Relaxed structures: P3221 SiO2(10-10) on R-3 MgTiO3(01-12)

1 cell of SiO2(10-10) on 1 of MgTiO3(01-12), with [1-210] along [2-1-10]; the film is strained by +3.5% and +1.2% in the plane and −1.0% along its normal. The learned potential PET-MAD placed the film on the substrate, for up to three pairs of terminations. DFT then relaxed up to 6 Å on each side of the interface, with the rest of the substrate held and the rest of the film rigid, and the same atoms of each slab alone.

The interface (10 Mg, 60 O, 15 Si and 10 Ti atoms), relaxed in r2SCAN+rVV10:
95
Lattice="5.0446 0 0 0 5.4458 0 0 0 51.84" pbc="T T F"
O 4.338 3.89 6.654
O 3.439 1.094 6.779
Mg 2.654 2.95 7.084
Ti 4.856 0.079 7.179
O 1.063 1.642 7.649
O 1.584 4.521 7.801
Ti 2.415 0.558 8.532
Mg 0.066 3.153 8.543
O 4.203 5.251 8.901
O 3.238 2.476 9.024
O 1.809 0.663 10.287
O 0.849 3.347 10.424
Ti 2.535 2.595 10.72
Mg 5.041 5.286 10.74
O 4.061 1.432 11.546
O 3.511 3.998 11.46
Mg 2.522 0.131 12.27
Ti 0 2.844 12.276
O 1.681 2.078 12.565
O 0.697 4.775 12.68
O 4.348 2.989 14.005
O 3.364 0.241 14.12
Mg 2.522 2.188 14.415
Ti 0 4.92 14.409
O 0.984 0.886 15.139
O 1.538 3.769 15.237
Mg 0 2.467 15.962
Ti 2.522 5.181 15.968
O 4.203 4.414 16.256
O 3.219 1.666 16.372
O 1.826 5.325 17.697
O 0.842 2.578 17.811
Ti 2.522 1.811 18.1
Mg 0 4.525 18.106
O 3.499 3.218 18.836
O 4.057 0.664 18.927
Ti 5.043 2.072 19.659
Mg 2.519 4.795 19.668
O 1.669 1.291 19.937
O 0.683 3.994 20.09
O 4.351 2.175 21.374
O 3.382 4.958 21.541
Mg 2.521 1.39 21.756
Ti 5.034 4.157 21.834
O 1.041 0.084 22.607
O 1.561 2.935 22.6
Mg 0.045 1.715 23.288
Ti 2.531 4.318 23.428
O 4.143 3.53 23.514
O 3.414 0.72 24.077
O 1.724 4.023 25.072
O 0.25 1.796 25.411
Si 3.82 1.027 25.619
Si 1.386 2.817 26.072
O 2.736 1.964 26.368
O 4.06 5.159 26.524
O 0.785 3.405 27.451
Si 4.853 4.643 27.835
O 0.662 0.455 28.387
O 3.812 4.088 28.94
O 2.631 1.788 29.546
Si 1.176 1.121 29.769
Si 3.697 2.901 30.044
O 0.113 2.237 30.271
O 1.275 5.366 30.849
O 3.165 3.547 31.425
Si 2.221 4.733 31.994
O 3.164 0.474 32.564
O 1.275 4.098 33.137
O 0.113 1.782 33.717
Si 3.698 1.119 33.945
Si 1.175 2.901 34.223
O 2.635 2.237 34.45
O 3.798 5.366 35.028
O 0.642 3.547 35.604
Si 4.744 4.733 36.173
O 0.642 0.474 36.743
O 3.797 4.098 37.316
O 2.635 1.782 37.896
Si 1.175 1.119 38.124
Si 3.697 2.901 38.402
O 0.113 2.237 38.629
O 1.275 5.366 39.207
O 3.167 3.552 39.784
Si 2.241 4.752 40.346
O 3.187 0.498 40.898
O 1.317 4.163 41.531
O 0.051 1.91 42.04
Si 3.678 1.173 42.279
Si 1.155 2.948 42.599
O 2.569 2.211 42.806
O 3.914 5.417 43.355
O 0.662 3.636 43.981
Si 0.15 5.122 44.297
O 0.816 0.686 45.201

The strained slab of P3221 SiO2(10-10) alone (30 O and 15 Si atoms), relaxed in r2SCAN+rVV10:
45
Lattice="5.0446 0 0 0 5.4458 0 0 0 33.6" pbc="T T F"
O 1.387 4.273 6.657
O 4.705 2.073 7.011
Si 0.967 3.058 7.483
Si 3.544 1.273 7.68
O 2.111 1.855 7.764
O 3.816 5.426 8.53
O 0.479 3.412 9.043
Si 4.762 4.685 9.648
O 0.674 0.409 10.22
O 3.781 4.11 10.802
O 2.625 1.786 11.35
Si 1.172 1.105 11.588
Si 3.695 2.893 11.872
O 0.11 2.23 12.1
O 1.273 5.358 12.678
O 3.162 3.539 13.254
Si 2.219 4.726 13.823
O 3.162 0.466 14.393
O 1.273 4.091 14.966
O 0.11 1.774 15.546
Si 3.695 1.111 15.774
Si 1.172 2.893 16.052
O 2.632 2.23 16.279
O 3.795 5.358 16.857
O 0.64 3.539 17.433
Si 4.741 4.726 18.002
O 0.639 0.466 18.572
O 3.795 4.091 19.145
O 2.633 1.774 19.725
Si 1.173 1.111 19.953
Si 3.695 2.893 20.231
O 0.11 2.23 20.458
O 1.273 5.358 21.036
O 3.164 3.544 21.613
Si 2.238 4.745 22.175
O 3.184 0.49 22.727
O 1.314 4.155 23.36
O 0.049 1.902 23.869
Si 3.675 1.166 24.108
Si 1.153 2.94 24.427
O 2.567 2.203 24.635
O 3.912 5.409 25.184
O 0.659 3.629 25.81
Si 0.147 5.114 26.125
O 0.814 0.678 27.03

The interface (10 Mg, 60 O, 15 Si and 10 Ti atoms), relaxed in r2SCAN+rVV10:
95
Lattice="5.0446 0 0 0 5.4458 0 0 0 51.84" pbc="T T F"
O 4.338 3.89 6.766
O 3.439 1.094 6.891
Mg 2.654 2.95 7.196
Ti 4.856 0.079 7.291
O 1.063 1.642 7.762
O 1.584 4.521 7.914
Ti 2.415 0.558 8.645
Mg 0.066 3.153 8.656
O 4.203 5.251 9.014
O 3.238 2.476 9.136
O 1.809 0.663 10.399
O 0.849 3.347 10.536
Ti 2.535 2.595 10.832
Mg 5.041 5.286 10.852
O 3.511 3.998 11.572
O 4.061 1.432 11.658
Mg 2.522 0.131 12.383
Ti 0 2.844 12.389
O 1.681 2.078 12.678
O 0.697 4.775 12.793
O 4.348 2.989 14.118
O 3.364 0.241 14.233
Mg 2.522 2.188 14.527
Ti 0 4.92 14.521
O 0.984 0.886 15.252
O 1.538 3.769 15.35
Mg 0 2.467 16.074
Ti 2.522 5.181 16.08
O 4.203 4.414 16.369
O 3.219 1.666 16.484
O 1.826 5.325 17.809
O 0.842 2.578 17.924
Ti 2.522 1.811 18.213
Mg 0 4.525 18.219
O 3.5 3.217 18.942
O 4.057 0.658 19.042
Ti 5.044 2.066 19.775
Mg 2.51 4.798 19.76
O 1.676 1.3 20.056
O 0.685 3.991 20.199
O 4.338 2.186 21.481
O 3.338 4.914 21.637
Mg 2.524 1.381 21.907
Ti 5.024 4.156 21.93
O 0.986 0.104 22.64
O 1.52 2.922 22.759
Mg 0.008 1.732 23.443
Ti 2.534 4.305 23.424
O 4.162 3.57 23.658
O 3.358 0.882 23.973
O 1.857 4.711 25.121
Si 2.677 0.626 25.429
O 1.722 1.89 25.816
O 3.743 0.312 26.61
O 5.004 3.426 27.012
Si 1.351 2.645 27.224
Si 3.902 4.457 27.586
O 2.508 3.652 27.742
O 1.183 1.454 28.313
O 4.39 5.066 29.002
Si 0.279 0.85 29.507
O 4.399 2.053 30.066
O 1.261 0.249 30.64
O 2.424 3.379 31.22
Si 3.883 2.716 31.448
Si 1.362 4.498 31.726
O 4.946 3.834 31.953
O 3.783 1.517 32.531
O 1.894 5.144 33.106
Si 2.837 0.885 33.676
O 1.895 2.071 34.246
O 3.784 0.249 34.819
O 4.946 3.379 35.399
Si 1.361 2.716 35.627
Si 3.884 4.498 35.905
O 2.424 3.834 36.132
O 1.261 1.517 36.71
O 4.416 5.144 37.286
Si 0.315 0.885 37.855
O 4.417 2.071 38.425
O 1.261 0.249 38.998
O 2.424 3.379 39.578
Si 3.883 2.716 39.806
Si 1.361 4.503 40.084
O 4.954 3.821 40.329
O 3.793 1.504 40.882
O 1.857 5.197 41.456
Si 2.826 0.906 42.033
O 2.07 2.152 42.691
O 3.787 0.144 43.128
O 0.455 3.748 43.928
Si 4.052 4.304 43.992
Si 1.586 2.535 44.242
O 2.898 3.527 44.705
O 1.143 1.365 45.117

The strained slab of P3221 SiO2(10-10) alone (30 O and 15 Si atoms), relaxed in r2SCAN+rVV10:
45
Lattice="5.0446 0 0 0 5.4458 0 0 0 34.56" pbc="T T F"
O 1.685 4.856 7.272
Si 2.377 0.473 8.091
O 1.872 1.965 8.382
O 3.683 0.208 9.009
O 5.015 3.405 9.557
Si 1.383 2.668 9.756
Si 3.907 4.444 10.078
O 2.49 3.704 10.315
O 1.214 1.459 10.834
O 4.387 5.118 11.465
Si 0.286 0.867 12.015
O 4.402 2.064 12.586
O 1.243 0.246 13.159
O 2.405 3.375 13.74
Si 3.865 2.712 13.967
Si 1.343 4.494 14.245
O 4.927 3.83 14.473
O 3.765 1.513 15.05
O 1.875 5.14 15.626
Si 2.819 0.881 16.195
O 1.876 2.067 16.765
O 3.765 0.246 17.338
O 4.927 3.375 17.919
Si 1.342 2.712 18.146
Si 3.865 4.494 18.424
O 2.405 3.83 18.652
O 1.242 1.513 19.23
O 4.397 5.14 19.805
Si 0.296 0.881 20.374
O 4.398 2.067 20.944
O 1.243 0.246 21.518
O 2.405 3.375 22.098
Si 3.865 2.712 22.325
Si 1.342 4.499 22.604
O 4.935 3.817 22.849
O 3.774 1.5 23.402
O 1.838 5.193 23.976
Si 2.808 0.902 24.553
O 2.051 2.148 25.21
O 3.768 0.14 25.648
O 0.436 3.744 26.448
Si 4.034 4.3 26.512
Si 1.567 2.531 26.762
O 2.879 3.523 27.224
O 1.125 1.361 27.637
